Relaxed point defects in Li3Ga5N6 (R3m)

Each is one defect in a periodic cell, named by the atoms that it adds and removes. Nearby atoms may have rearranged, and its site needn't be the most stable one. Unless it was free, the lattice is the bulk crystal's, which may come from another functional.

One interstitial Ga atom (Ga41Li24N48, charge +3), loosely relaxed in r2SCAN:
113
Lattice="-6.4899 -3.7469 8.0467 0 7.4939 8.0467 -6.4899 3.7469 -8.0467" pbc="T T T"
Li -6.494 3.716 -6.117
N -8.053 2.815 -5.402
N -4.934 2.816 -5.401
N -6.493 5.519 -5.404
N -6.493 1.899 -2.571
N -8.097 4.646 -2.576
N -4.894 4.645 -2.57
N -9.74 1.837 -2.452
N -3.247 1.837 -2.465
N -6.495 7.473 -2.459
Ga -8.149 2.78 -1.968
Ga -4.834 2.774 -1.967
Ga -6.499 5.629 -1.972
Li -9.759 1.833 -0.137
Li -3.228 1.83 -0.087
Li -6.495 7.486 -0.103
N -8.088 2.797 -0.002
N -4.898 2.797 -0.001
N -9.723 5.58 -0.023
N -6.499 5.564 0.001
N -3.268 5.582 -0.028
Ga -6.492 1.913 0.433
Ga -8.069 4.627 0.395
Ga -4.924 4.632 0.371
Li -8.411 2.609 1.851
Li -4.582 2.643 1.86
Li -6.49 5.872 1.889
Li -7.985 8.386 1.947
Li -5.001 8.384 1.948
Li -6.495 0.032 1.974
Li -9.773 0.101 1.952
Li -3.221 0.077 1.963
Li -11.274 2.703 1.96
Li -1.705 2.714 1.967
Li -9.69 5.537 1.957
Li -3.306 5.53 1.954
N -8.051 -0.904 2.648
N -4.937 -0.904 2.649
N -11.27 4.675 2.649
N -9.738 7.38 2.634
N -3.251 7.38 2.631
N -6.495 1.844 2.692
N -8.094 4.647 2.738
N -4.896 4.645 2.746
N -1.72 4.676 2.651
N -9.759 1.833 2.976
N -3.231 1.836 2.967
N -6.494 7.473 2.997
Ga -6.497 3.634 3.413
Ga -1.566 0.876 3.545
Ga -8.146 0.846 3.592
Ga -11.424 0.875 3.551
Ga -4.844 0.853 3.586
Ga -9.787 3.724 3.594
Ga -3.199 3.724 3.597
Ga -8.226 6.617 3.552
Ga -4.76 6.618 3.554
Ga -6.493 9.412 3.554
Li -6.489 5.598 4.782
N -6.495 3.744 5.409
N -6.494 -1.883 5.454
N -8.095 0.91 5.496
N -4.892 0.913 5.493
N -9.745 3.727 5.503
N -3.243 3.726 5.505
N -11.341 6.516 5.457
N -8.092 6.494 5.487
N -4.894 6.494 5.488
N -1.653 6.513 5.454
Ga -9.752 1.832 6.018
Ga -3.234 1.83 6.025
Ga -8.129 -0.988 6.11
Ga -4.864 -0.983 6.106
Ga -6.494 1.866 6.14
Ga -11.394 4.651 6.112
Ga -1.596 4.652 6.113
Ga -9.749 7.48 6.111
Ga -3.24 7.486 6.114
Ga -6.494 7.571 6.092
Ga -8.165 4.602 6.201
Ga -4.823 4.601 6.203
N -6.496 7.492 8.046
N -8.076 -0.944 8.062
N -4.913 -0.943 8.06
N -6.496 1.823 8.074
N -11.321 4.678 8.065
N -8.143 4.659 8.107
N -4.846 4.657 8.108
N -1.669 4.679 8.065
N -9.732 7.41 8.058
N -3.259 7.409 8.06
Li -6.495 3.713 8.436
Ga -6.494 -1.874 8.514
Ga -8.097 0.887 8.513
Ga -4.894 0.886 8.517
Ga -9.757 3.737 8.541
Ga -3.231 3.737 8.541
Ga -11.338 6.518 8.507
Ga -8.146 6.518 8.548
Ga -4.846 6.517 8.547
Ga -1.651 6.519 8.504
Li -6.497 1.84 10.059
Li -8.097 4.637 10.077
Li -4.889 4.638 10.078
N -6.494 3.713 10.925
Li -6.49 -0.066 11.631
Ga -8.138 2.743 11.582
Ga -4.852 2.741 11.584
Li -9.756 5.622 11.621
Ga -6.493 5.633 11.586
Li -3.23 5.618 11.63
Ga -6.498 3.721 14.044
N -6.494 3.719 16.032

One interstitial Ga atom (Ga41Li24N48, charge +1), loosely relaxed in r2SCAN:
113
Lattice="-6.4899 -3.7469 8.0467 0 7.4939 8.0467 -6.4899 3.7469 -8.0467" pbc="T T T"
Li -6.56 3.828 -6.082
N -8.095 2.899 -5.398
N -4.975 2.877 -5.418
N -6.479 5.641 -5.367
N -6.532 1.922 -2.597
N -4.935 4.744 -2.596
N -6.537 7.521 -2.569
N -9.781 1.896 -2.459
N -8.156 4.684 -2.546
N -3.293 1.896 -2.45
Ga -4.902 2.832 -1.956
Ga -8.18 2.809 -1.94
Ga -6.571 5.638 -1.876
Li -3.298 1.871 -0.226
N -0.054 0.059 -0.032
Li -9.769 1.896 -0.038
N -8.097 2.849 0.012
N -4.934 2.851 0.007
N -6.49 5.605 0.043
N -4.885 8.484 0.052
Li -6.529 7.519 0.325
Ga -6.516 1.91 0.454
Ga -8.09 4.678 0.489
Ga -4.879 4.676 0.481
Li -2.287 2.694 1.702
Li -6.556 0 1.916
Li -9.732 0.138 1.945
Li -8.228 2.705 1.926
Li -9.745 5.659 1.943
Li -3.326 0.079 1.963
Li -4.867 2.748 1.995
Li -11.238 2.78 1.951
Li -3.214 5.58 1.976
Li -6.477 5.679 2.015
Li -8.129 8.437 1.997
Li -4.93 8.438 2.029
N -8.102 -0.888 2.638
N -4.994 -0.914 2.622
N -6.557 1.803 2.624
N -8.132 4.758 2.617
N -3.271 7.444 2.631
N -11.259 4.709 2.702
N -4.762 4.688 2.68
N -9.757 7.446 2.653
N -3.44 1.763 2.92
N -6.508 7.521 2.892
N -9.757 1.906 2.955
Ga -11.38 0.857 3.526
Ga -8.104 0.925 3.542
Ga -5.014 0.857 3.536
Ga -9.59 3.856 3.498
Ga -4.826 6.53 3.542
Ga -8.16 6.588 3.535
Ga -6.549 9.438 3.53
Ga -1.721 0.98 3.571
Ga -0.862 3.566 3.582
Li -6.501 3.745 3.556
Ga -3.306 3.601 3.719
Li -11.592 3.177 4.353
N -9.836 3.788 5.432
N -1.681 6.544 5.439
N -6.538 -1.827 5.459
N -4.939 0.92 5.459
N -8.123 0.955 5.458
N -6.574 3.784 5.538
N -11.392 6.593 5.493
N -8.177 6.57 5.457
N -4.898 6.562 5.46
N -3.389 3.756 5.632
Ga -9.74 1.891 6.02
Ga -6.529 7.517 5.986
Ga -8.166 -0.913 6.077
Ga -4.898 -0.936 6.107
Ga -6.504 1.943 6.073
Ga -3.32 1.852 6.062
Ga -8.156 4.692 6.1
Ga -5.001 4.697 6.145
Ga -1.702 4.69 6.143
Ga -3.29 7.516 6.083
Ga -9.773 7.551 6.108
Ga -11.425 4.774 6.189
N -8.121 -0.849 8.022
N -9.744 1.897 7.988
N -6.426 1.885 7.994
N -3.25 1.875 8.034
N -8.216 4.721 8.047
N -6.536 7.508 7.975
N -3.29 7.459 8.045
N -4.94 -0.903 8.064
Li -6.541 3.789 8.091
N -4.89 4.73 8.093
N -1.689 4.727 8.075
N -9.782 7.472 8.061
Ga -6.552 -1.761 8.528
Ga -4.895 0.925 8.501
Ga -8.016 1.009 8.482
Ga -9.781 3.783 8.548
Ga -3.298 3.797 8.497
Ga -11.386 6.593 8.538
Ga -8.189 6.557 8.492
Ga -4.892 6.56 8.52
Ga -1.689 6.579 8.521
Li -6.39 2.125 9.938
Li -8.046 4.674 10.001
Li -4.961 4.659 10.044
N -7.99 1.229 10.445
N -6.478 3.803 10.992
Ga -8.13 2.862 11.545
Ga -4.839 2.802 11.618
Li -9.747 5.638 11.621
Ga -6.522 5.681 11.581
Li -3.303 5.656 11.63
Ga -6.55 3.787 14.057

N in place of one Li atom (Ga40Li23N49, charge +2), loosely relaxed in r2SCAN:
112
Lattice="-6.4899 -3.7469 8.0467 0 7.4939 8.0467 -6.4899 3.7469 -8.0467" pbc="T T T"
N -4.94 2.82 -5.381
N -6.514 5.562 -5.383
N -7.878 2.946 -4.904
N -4.88 4.675 -2.589
N -6.447 1.887 -2.49
N -3.234 1.917 -2.462
N -8.076 4.721 -2.494
N -6.45 7.484 -2.463
N -9.717 1.882 -2.45
Ga -8.13 2.803 -1.903
Ga -4.814 2.848 -1.876
Ga -6.427 5.651 -1.877
Li -3.218 1.911 -0.122
Li -6.447 7.503 -0.115
N -8.052 2.843 0.04
Li -9.727 1.88 0.144
N -4.875 2.843 0.062
N -6.465 5.597 0.063
Ga -6.466 1.913 0.499
Ga -8.065 4.682 0.495
Ga -4.865 4.685 0.506
Li -3.316 0.395 1.808
Li -7.808 8.159 1.808
Li -1.781 2.826 1.904
Li -9.715 5.625 1.949
Li -3.201 5.647 1.925
Li -4.931 8.288 1.908
Li -6.476 0.011 1.953
Li -9.726 0.091 2.01
Li -11.263 2.764 2.001
Li -8.178 2.77 2.003
Li -4.779 2.78 2.014
Li -6.471 5.704 2.016
N -4.889 -0.875 2.63
N -4.784 4.735 2.643
N -9.698 7.446 2.629
N -8.033 -0.894 2.65
N -6.465 1.809 2.664
N -11.284 4.736 2.652
N -8.159 4.738 2.669
N -1.667 4.736 2.67
N -3.225 7.433 2.665
N -9.747 1.869 2.946
N -3.215 1.924 2.979
N -6.438 7.498 2.982
Ga -11.449 0.884 3.519
Ga -8.068 0.921 3.558
Ga -4.896 0.916 3.589
Ga -9.727 3.792 3.56
Li -6.483 3.75 3.589
Ga -3.248 3.853 3.556
Ga -8.144 6.539 3.593
Ga -4.779 6.504 3.556
Ga -1.518 1.37 3.73
Ga -6.067 9.242 3.736
N -6.455 -1.826 5.455
N -8.078 0.936 5.477
N -4.87 0.927 5.5
N -9.72 3.782 5.478
N -3.243 3.769 5.47
N -4.848 6.548 5.47
N -11.306 6.566 5.458
N -8.123 6.565 5.503
N -1.633 6.555 5.495
N -6.474 3.759 5.59
Ga -9.725 1.883 5.991
Ga -1.58 4.625 6.026
Ga -3.278 7.564 6.027
Ga -8.089 -0.935 6.109
Ga -6.477 1.915 6.114
Ga -3.268 1.889 6.063
Ga -11.348 4.704 6.112
Ga -8.073 4.679 6.116
Ga -4.881 4.677 6.113
Ga -6.488 7.468 6.066
Ga -4.831 -0.945 6.169
Ga -9.729 7.528 6.173
N -9.718 1.884 7.99
N -3.24 1.881 8.027
Li -6.479 3.758 8.028
N -1.64 4.684 8.002
N -6.481 7.495 8.028
N -3.253 7.479 8.003
N -8.049 -0.921 8.062
N -4.928 -0.945 8.114
N -6.468 1.84 8.068
N -11.314 4.732 8.064
N -8.132 4.72 8.069
N -4.813 4.715 8.062
Ga -1.642 6.547 8.067
N -9.774 7.446 8.119
Ga -8.06 0.928 8.476
Ga -4.897 0.904 8.542
Ga -9.719 3.798 8.478
Ga -3.241 3.792 8.515
Ga -4.826 6.539 8.52
Ga -8.156 6.551 8.547
Ga -6.51 -1.922 8.602
Ga -11.414 6.568 8.606
Li -6.494 2.006 10.005
Li -8 4.613 10.008
Li -5 4.603 9.982
N -2.089 6.276 10.384
N -6.475 3.759 11.001
Li -6.455 0.08 11.615
Ga -8.134 2.8 11.604
Ga -4.824 2.783 11.592
Li -9.652 5.618 11.612
Ga -6.49 5.677 11.589
Li -3.519 5.463 11.731
Ga -6.44 3.781 13.993
N -6.501 3.744 15.989

N in place of one Li atom (Ga40Li23N49, charge +4), loosely relaxed in r2SCAN:
112
Lattice="-6.4899 -3.7469 8.0467 0 7.4939 8.0467 -6.4899 3.7469 -8.0467" pbc="T T T"
Li -6.515 3.875 -6.142
N -8.041 2.898 -5.389
N -4.948 2.872 -5.395
N -6.492 1.918 -2.563
N -3.286 1.899 -2.572
N -8.124 4.673 -2.534
N -4.874 4.658 -2.48
N -6.493 7.497 -2.483
N -9.679 1.86 -2.339
Ga -8.078 2.815 -1.852
Ga -4.844 2.755 -1.855
Ga -6.502 5.673 -1.914
Li -9.757 1.909 -0.197
N -9.733 5.619 0.02
N -6.5 5.576 0.032
Li -6.492 7.501 0.045
N -8.078 2.823 0.073
N -4.901 2.817 0.071
Li -3.242 1.873 0.401
Ga -6.496 1.886 0.497
Ga -8.076 4.662 0.541
Ga -4.894 4.677 0.45
N -11.374 2.717 0.645
Li -6.252 -0.174 1.908
N -11.397 2.262 1.9
Li -3.263 5.623 1.948
Li -3.472 -0.149 1.952
Li -9.706 0.131 1.975
Li -8.329 2.715 1.985
Li -1.453 2.666 1.981
Li -4.856 2.86 2.006
Li -9.696 5.73 1.969
Li -6.459 5.729 1.998
Li -4.963 8.349 1.984
Li -7.971 8.382 1.959
N -12.513 1.921 2.501
N -6.49 1.788 2.619
N -10.229 2.078 2.636
N -1.655 4.707 2.632
N -9.698 7.512 2.646
N -8.026 -0.899 2.651
N -8.212 4.72 2.66
N -4.799 4.722 2.69
N -11.326 4.925 2.673
N -3.245 7.423 2.653
N -3.243 1.86 2.854
N -6.473 7.507 2.992
N -4.935 -0.902 3.251
Ga -3.195 3.786 3.524
Ga -9.871 3.955 3.515
Ga -7.749 0.736 3.602
Ga -4.911 1.081 3.595
Li -6.56 3.768 3.582
Ga -4.812 6.528 3.592
Ga -8.139 6.551 3.555
Ga -6.468 9.423 3.567
Ga -11.374 0.743 3.726
Ga -1.982 0.675 3.699
Li -9.593 9.242 3.653
Ga -4.751 -0.954 5.363
N -8.111 0.947 5.426
N -9.754 3.76 5.416
N -4.869 0.986 5.515
N -3.228 3.739 5.452
N -11.32 6.545 5.467
N -8.151 6.536 5.472
N -1.646 6.527 5.46
N -6.517 3.7 5.582
N -4.847 6.543 5.56
N -6.504 -1.861 5.701
Ga -6.544 7.521 5.94
Ga -9.737 1.914 6.028
Ga -4.896 4.566 6.038
Ga -8.293 -0.892 6.117
Ga -3.254 1.898 6.117
Ga -11.386 4.662 6.118
Ga -8.1 4.653 6.094
Ga -1.609 4.654 6.116
Ga -9.74 7.478 6.147
Ga -3.176 7.594 6.054
Ga -6.482 1.881 6.168
Ga -6.489 -1.822 7.871
Ga -4.826 6.52 7.905
N -8.094 -0.902 8.049
N -9.717 1.874 8
Li -6.494 3.719 8.029
N -4.843 4.673 8.044
N -6.492 7.492 7.973
N -3.24 7.487 8.038
N -6.457 1.742 8.091
N -11.32 4.712 8.073
N -8.153 4.696 8.054
N -1.66 4.729 8.069
N -9.727 7.468 8.098
Ga -9.738 3.782 8.526
Ga -11.318 6.541 8.529
Ga -8.128 6.536 8.474
Ga -1.658 6.565 8.481
Ga -8.087 0.912 8.587
Ga -3.242 3.819 8.555
Ga -4.861 0.979 8.723
Li -6.502 2.09 10.032
Li -8.008 4.62 9.995
Li -4.954 4.852 10.038
N -6.516 3.809 11.046
Li -6.41 0.217 11.644
Ga -8.174 2.786 11.592
Ga -4.807 2.927 11.594
Li -9.757 5.6 11.556
Ga -6.618 5.599 11.726
Ga -6.481 3.635 14.031
N -6.477 3.738 16.03

N in place of one Li atom (Ga40Li23N49, charge -2), loosely relaxed in r2SCAN:
112
Lattice="-6.4899 -3.7469 8.0467 0 7.4939 8.0467 -6.4899 3.7469 -8.0467" pbc="T T T"
Li -6.513 3.76 -6.128
N -8.076 2.892 -5.417
N -4.953 2.881 -5.415
N -6.506 5.577 -5.437
N -6.498 1.934 -2.596
N -8.076 4.702 -2.58
N -4.923 4.733 -2.626
N -9.733 1.9 -2.521
N -3.245 1.882 -2.484
N -6.498 7.52 -2.535
Ga -4.839 2.877 -2.001
Ga -8.162 2.843 -1.926
Ga -6.506 5.698 -1.908
Li -3.263 1.892 -0.153
N -4.861 2.952 -0.092
N -8.077 2.878 0.008
N -6.515 5.632 0.004
N -3.286 5.668 -0.005
Li -9.715 1.914 0.217
Ga -6.434 1.983 0.328
Li -6.504 7.466 0.472
Ga -8.02 4.698 0.607
Ga -4.994 4.747 0.608
Li -4.44 2.766 1.796
Li -9.788 0.087 1.937
Li -9.764 5.613 1.942
Li -3.204 5.641 1.945
Li -6.556 0.226 2.039
Li -3.255 0.194 1.951
Li -11.325 2.837 1.98
Li -1.689 2.809 1.987
Li -8.111 8.454 2.027
Li -4.901 8.463 2.017
Li -7.97 2.701 2.115
N -6.072 2.081 2.21
N -8.107 -0.908 2.609
N -4.965 -0.837 2.627
N -11.317 4.742 2.634
N -1.65 4.76 2.639
N -9.735 7.43 2.623
N -3.244 7.454 2.624
N -8.203 4.676 2.656
N -4.723 4.726 2.657
N -9.806 1.867 2.88
N -6.497 7.566 2.858
N -3.173 1.913 2.989
Ga -8.054 6.479 3.433
Ga -4.917 6.502 3.432
Ga -11.447 0.964 3.509
N -6.749 1.703 3.512
Ga -9.735 3.775 3.531
Li -6.388 3.781 3.495
Ga -6.514 9.438 3.529
Ga -4.875 0.974 3.576
Ga -1.572 0.953 3.554
Ga -3.209 3.828 3.579
Ga -8.347 0.784 3.702
N -8.137 6.572 5.392
N -4.865 6.572 5.393
N -6.493 -1.806 5.465
N -4.811 0.939 5.524
N -9.759 3.781 5.466
N -3.223 3.802 5.502
N -11.344 6.566 5.471
N -1.647 6.565 5.471
N -8.227 0.9 5.608
N -6.481 3.826 5.632
Ga -6.512 1.921 5.921
Ga -3.206 1.899 6.048
Ga -6.502 7.511 5.95
Ga -4.814 -0.931 6.122
Ga -9.815 1.908 6.081
Ga -11.419 4.673 6.121
Ga -8.109 4.713 6.071
Ga -4.874 4.725 6.105
Ga -1.562 4.679 6.146
Ga -3.281 7.52 6.066
Ga -9.723 7.56 6.07
Ga -8.146 -0.957 6.153
Li -6.496 3.768 7.853
N -6.508 7.52 7.933
N -6.507 1.845 7.985
N -3.226 1.898 8.029
N -8.17 4.746 8.038
N -9.747 7.475 8.035
N -3.282 7.472 8.037
N -8.092 -0.918 8.098
N -4.909 -0.904 8.074
N -11.349 4.718 8.079
N -1.65 4.729 8.095
N -4.826 4.751 8.069
Ga -6.495 -1.821 8.529
Ga -8.097 0.952 8.458
Ga -4.909 0.96 8.453
Ga -9.742 3.815 8.539
Ga -3.251 3.8 8.535
Ga -11.35 6.562 8.471
Ga -8.136 6.581 8.508
Ga -1.683 6.573 8.504
Ga -4.892 6.591 8.552
Li -6.496 2.045 9.961
Li -7.996 4.639 9.985
Li -4.986 4.641 10.007
N -6.49 3.789 11.009
Li -6.495 0.065 11.578
Ga -8.153 2.813 11.588
Ga -4.823 2.798 11.588
Li -9.732 5.596 11.597
Ga -6.502 5.732 11.575
Li -3.276 5.663 11.589
Ga -6.497 3.78 14.021
N -6.511 3.775 16.023

N in place of one Li atom (Ga40Li23N49, charge -4), loosely relaxed in r2SCAN:
112
Lattice="-6.4899 -3.7469 8.0467 0 7.4939 8.0467 -6.4899 3.7469 -8.0467" pbc="T T T"
Li -6.557 3.796 -6.046
N -8.089 2.8 -5.419
N -4.942 2.889 -5.435
N -6.756 5.499 -5.229
N -9.679 1.842 -2.637
N -6.485 1.9 -2.589
N -4.946 4.69 -2.62
N -8.149 4.649 -2.515
N -3.202 1.906 -2.45
N -6.504 7.504 -2.44
Ga -4.828 2.84 -1.986
Ga -6.507 5.634 -1.954
Ga -8.171 2.771 -1.914
N -12.959 0.043 0.015
N -9.73 0.015 0.036
N -8.122 2.796 0.037
N -4.917 2.839 -0.005
N -9.759 5.581 0.014
N -6.514 5.562 0.02
Li -6.489 7.495 -0.026
Li -3.222 1.895 0.138
Li -9.968 2.011 0.211
Ga -4.871 4.698 0.361
Ga -6.512 1.923 0.469
Ga -8.112 4.64 0.548
Li -6.485 -0.003 1.892
N -10.951 2.567 1.913
Li -3.24 5.616 1.93
Li -3.246 0.089 1.953
Li -1.702 2.73 2.015
Li -4.821 2.845 1.961
Li -9.809 5.651 2.001
Li -6.472 5.687 1.972
Li -8.004 8.365 1.971
Li -4.92 8.38 1.972
Li -9.713 0.328 2.066
Li -8.374 2.625 2.07
N -8.032 -0.915 2.588
N -4.931 -0.901 2.599
N -6.469 1.796 2.59
N -8.213 4.709 2.609
N -9.714 7.478 2.625
N -4.813 4.726 2.666
N -1.704 4.732 2.692
N -3.253 7.428 2.662
N -11.383 4.973 2.812
N -3.292 1.889 2.874
N -6.482 7.491 2.944
Ga -11.43 1.244 3.378
Ga -10.039 3.649 3.374
Ga -4.902 0.973 3.467
Ga -8.17 6.502 3.526
Ga -4.825 6.534 3.543
Ga -6.473 9.446 3.526
Ga -1.706 0.871 3.612
N -9.433 1.696 3.636
Li -6.583 3.705 3.569
Ga -3.246 3.788 3.555
Ga -7.847 0.784 3.703
N -6.514 -1.909 5.353
N -4.848 0.98 5.353
N -9.776 3.815 5.426
N -3.253 3.752 5.489
N -8.131 6.543 5.459
N -4.844 6.546 5.476
N -11.346 6.608 5.53
N -1.63 6.565 5.492
N -7.893 0.81 5.639
N -6.495 3.697 5.601
Ga -9.657 1.83 5.66
Ga -4.83 -0.955 5.811
Ga -6.496 7.5 5.977
Ga -3.275 1.843 6.091
Ga -8.118 4.638 6.062
Ga -11.374 4.692 6.093
Ga -4.912 4.652 6.108
Ga -1.611 4.679 6.112
Ga -9.73 7.566 6.134
Ga -3.239 7.554 6.111
Ga -8.028 -1.016 6.246
Ga -6.379 1.84 6.246
N -5.033 -0.838 7.579
N -9.706 1.856 7.959
N -8.164 4.712 8.043
N -6.492 7.495 7.973
N -11.319 4.733 8.067
N -4.826 4.698 8.06
N -1.674 4.712 8.066
N -3.24 7.449 8.062
N -7.993 -0.97 8.18
N -6.408 1.786 8.18
Li -6.498 3.719 8.167
Ga -9.749 3.743 8.412
Ga -8.052 0.9 8.489
Ga -3.244 3.743 8.538
Ga -4.836 6.537 8.498
Ga -8.168 6.552 8.519
Ga -1.62 6.559 8.537
Ga -11.321 6.579 8.595
Ga -6.196 -1.697 8.779
Ga -4.876 0.599 8.777
Li -8.115 4.621 10.008
Li -4.952 4.629 9.997
Li -6.462 1.984 10.061
N -6.527 3.78 10.924
Ga -6.536 5.633 11.513
Li -3.204 5.596 11.511
Li -6.443 -0.027 11.573
Ga -8.149 2.792 11.604
Li -9.743 5.727 11.611
Ga -4.849 2.911 11.659
Ga -6.478 3.792 14.138

N in place of one Li atom (Ga40Li23N49, charge +1, atomic moments summing to 0.8 μB), loosely relaxed in r2SCAN:
112
Lattice="-6.4899 -3.7469 8.0467 0 7.4939 8.0467 -6.4899 3.7469 -8.0467" pbc="T T T"
N -4.9 2.822 -5.378
N -6.499 5.585 -5.381
N -7.81 2.993 -4.867
N -4.881 4.68 -2.589
N -9.714 1.887 -2.46
N -6.435 1.888 -2.482
N -3.228 1.916 -2.465
N -8.076 4.725 -2.48
N -6.445 7.489 -2.467
Ga -8.122 2.805 -1.906
Ga -4.811 2.844 -1.884
Ga -6.437 5.656 -1.883
Li -3.22 1.902 -0.106
Li -6.455 7.504 -0.104
N -8.055 2.843 0.043
N -4.877 2.844 0.06
N -6.465 5.596 0.062
Li -9.727 1.88 0.153
Ga -6.468 1.912 0.493
Ga -8.068 4.683 0.491
Ga -4.871 4.682 0.51
Li -3.282 0.326 1.827
Li -7.848 8.225 1.822
Li -1.754 2.807 1.929
Li -3.209 5.641 1.93
Li -4.932 8.318 1.931
Li -6.479 0.01 1.953
Li -9.723 0.086 2.013
Li -11.273 2.77 2.01
Li -8.168 2.776 2.005
Li -4.773 2.764 2.006
Li -9.72 5.624 1.952
Li -6.48 5.721 2.007
N -4.903 -0.886 2.634
N -4.788 4.733 2.643
N -9.711 7.44 2.63
N -8.035 -0.895 2.65
N -6.464 1.808 2.664
N -11.285 4.732 2.651
N -8.158 4.742 2.667
N -1.671 4.732 2.659
N -3.228 7.431 2.655
N -9.738 1.875 2.941
N -3.213 1.903 2.974
N -6.452 7.514 2.975
Ga -11.446 0.885 3.509
Ga -3.246 3.832 3.549
Ga -4.795 6.518 3.549
Ga -8.068 0.922 3.556
Ga -4.887 0.905 3.581
Ga -9.726 3.793 3.556
Li -6.479 3.754 3.585
Ga -8.149 6.557 3.582
Ga -1.511 1.258 3.707
Ga -6.158 9.311 3.704
N -6.457 -1.833 5.458
N -8.078 0.933 5.477
N -4.872 0.926 5.498
N -9.723 3.782 5.476
N -3.248 3.768 5.463
N -4.852 6.549 5.464
N -11.308 6.569 5.46
N -8.126 6.562 5.499
N -1.636 6.55 5.478
N -6.475 3.757 5.59
Ga -9.725 1.881 5.991
Ga -1.582 4.626 6.03
Ga -3.274 7.56 6.033
Ga -8.089 -0.94 6.117
Ga -6.479 1.912 6.115
Ga -3.259 1.887 6.056
Ga -11.351 4.709 6.118
Ga -8.077 4.677 6.114
Ga -4.882 4.679 6.112
Ga -6.488 7.479 6.056
Ga -4.831 -0.949 6.166
Ga -9.728 7.535 6.168
N -9.722 1.882 7.992
N -3.247 1.874 8.026
Li -6.484 3.754 8.038
N -1.653 4.671 7.984
N -6.488 7.493 8.026
N -3.267 7.474 7.989
N -8.045 -0.927 8.071
N -4.929 -0.95 8.112
N -6.473 1.833 8.07
N -11.315 4.737 8.071
N -8.139 4.719 8.069
N -4.819 4.712 8.064
Ga -1.662 6.532 8.136
N -9.776 7.447 8.114
Ga -8.066 0.92 8.49
Ga -4.898 0.898 8.542
Ga -9.727 3.796 8.491
Ga -3.245 3.785 8.519
Ga -4.833 6.539 8.523
Ga -8.16 6.552 8.543
Ga -6.505 -1.933 8.623
Ga -11.416 6.575 8.626
Li -6.49 1.996 10.011
Li -8.006 4.621 10.012
Li -4.988 4.611 9.993
N -1.989 6.333 10.32
N -6.478 3.757 10.994
Li -6.454 0.058 11.612
Ga -8.136 2.798 11.595
Ga -4.82 2.787 11.59
Li -9.67 5.629 11.611
Ga -6.487 5.676 11.589
Li -3.45 5.506 11.68
Ga -6.453 3.771 14.005
N -6.513 3.733 15.996

N in place of one Li atom (Ga40Li23N49, charge +3, atomic moments summing to 0.8 μB), loosely relaxed in r2SCAN:
112
Lattice="-6.4899 -3.7469 8.0467 0 7.4939 8.0467 -6.4899 3.7469 -8.0467" pbc="T T T"
Li -6.498 3.93 -6.132
N -8.039 2.897 -5.399
N -4.946 2.869 -5.395
N -6.488 1.921 -2.569
N -3.274 1.9 -2.567
N -8.123 4.676 -2.543
N -4.877 4.654 -2.476
N -6.496 7.503 -2.465
N -9.675 1.858 -2.355
Ga -8.079 2.817 -1.861
Ga -4.837 2.76 -1.862
Ga -6.499 5.673 -1.917
Li -9.765 1.906 -0.207
N -9.742 5.618 0.019
N -6.503 5.576 0.032
Li -6.494 7.503 0.015
N -8.075 2.827 0.064
N -4.897 2.814 0.069
Li -3.227 1.88 0.402
Ga -4.898 4.675 0.449
Ga -6.497 1.888 0.498
Ga -8.084 4.666 0.544
N -11.346 2.721 0.604
Li -6.262 -0.167 1.914
N -11.359 2.226 1.89
Li -3.265 5.624 1.947
Li -3.473 -0.136 1.956
Li -9.737 0.168 1.97
Li -8.337 2.718 1.976
Li -1.403 2.681 1.994
Li -4.852 2.855 2.006
Li -9.716 5.711 1.972
Li -6.461 5.734 1.993
Li -4.966 8.345 1.981
Li -7.968 8.373 1.96
N -8.03 -0.902 2.639
N -6.496 1.786 2.615
N -12.546 1.972 2.569
N -1.661 4.712 2.634
N -9.701 7.507 2.643
N -10.17 2.067 2.693
N -8.212 4.721 2.657
N -4.8 4.721 2.688
N -11.328 4.916 2.681
N -3.247 7.423 2.656
N -3.247 1.86 2.853
N -6.475 7.505 2.996
N -4.934 -0.902 3.237
Ga -3.191 3.784 3.52
Ga -9.889 3.903 3.51
Ga -8.146 6.539 3.55
Ga -7.807 0.756 3.577
Ga -4.922 1.075 3.596
Li -6.566 3.767 3.574
Ga -4.813 6.529 3.591
Li -9.596 9.247 3.644
Ga -6.458 9.434 3.555
Ga -1.955 0.693 3.679
Ga -11.405 0.791 3.712
Ga -4.756 -0.961 5.367
N -8.114 0.95 5.421
N -9.751 3.767 5.429
N -4.872 0.981 5.514
N -3.228 3.739 5.451
N -11.322 6.549 5.467
N -8.151 6.537 5.469
N -1.645 6.533 5.459
N -6.518 3.702 5.574
N -4.849 6.543 5.56
N -6.509 -1.863 5.679
Ga -6.546 7.524 5.937
Ga -9.742 1.913 6.025
Ga -4.898 4.565 6.04
Ga -8.274 -0.893 6.121
Ga -3.256 1.895 6.118
Ga -11.382 4.667 6.119
Ga -8.101 4.655 6.095
Ga -1.61 4.66 6.118
Ga -9.742 7.477 6.147
Ga -3.176 7.595 6.058
Ga -6.487 1.883 6.171
Ga -6.451 -1.819 7.911
Ga -4.826 6.523 7.91
N -9.72 1.873 8.002
N -4.842 4.675 8.044
N -6.495 7.493 7.972
N -3.239 7.488 8.042
N -8.075 -0.905 8.05
N -6.464 1.758 8.093
Li -6.494 3.72 8.056
N -11.321 4.714 8.076
N -8.151 4.697 8.058
N -1.667 4.732 8.073
N -9.73 7.462 8.094
Ga -9.739 3.783 8.523
Ga -11.325 6.543 8.55
Ga -8.135 6.537 8.492
Ga -1.652 6.569 8.502
Ga -8.084 0.913 8.586
Ga -3.244 3.808 8.559
Ga -4.878 0.927 8.72
Li -6.494 2.062 10.041
Li -8.015 4.618 9.999
Li -4.951 4.848 10.041
N -6.516 3.806 11.035
Li -6.382 0.124 11.627
Ga -8.169 2.782 11.589
Ga -4.814 2.909 11.593
Li -9.764 5.616 11.552
Ga -6.62 5.602 11.718
Ga -6.481 3.643 14.041
N -6.48 3.734 16.031
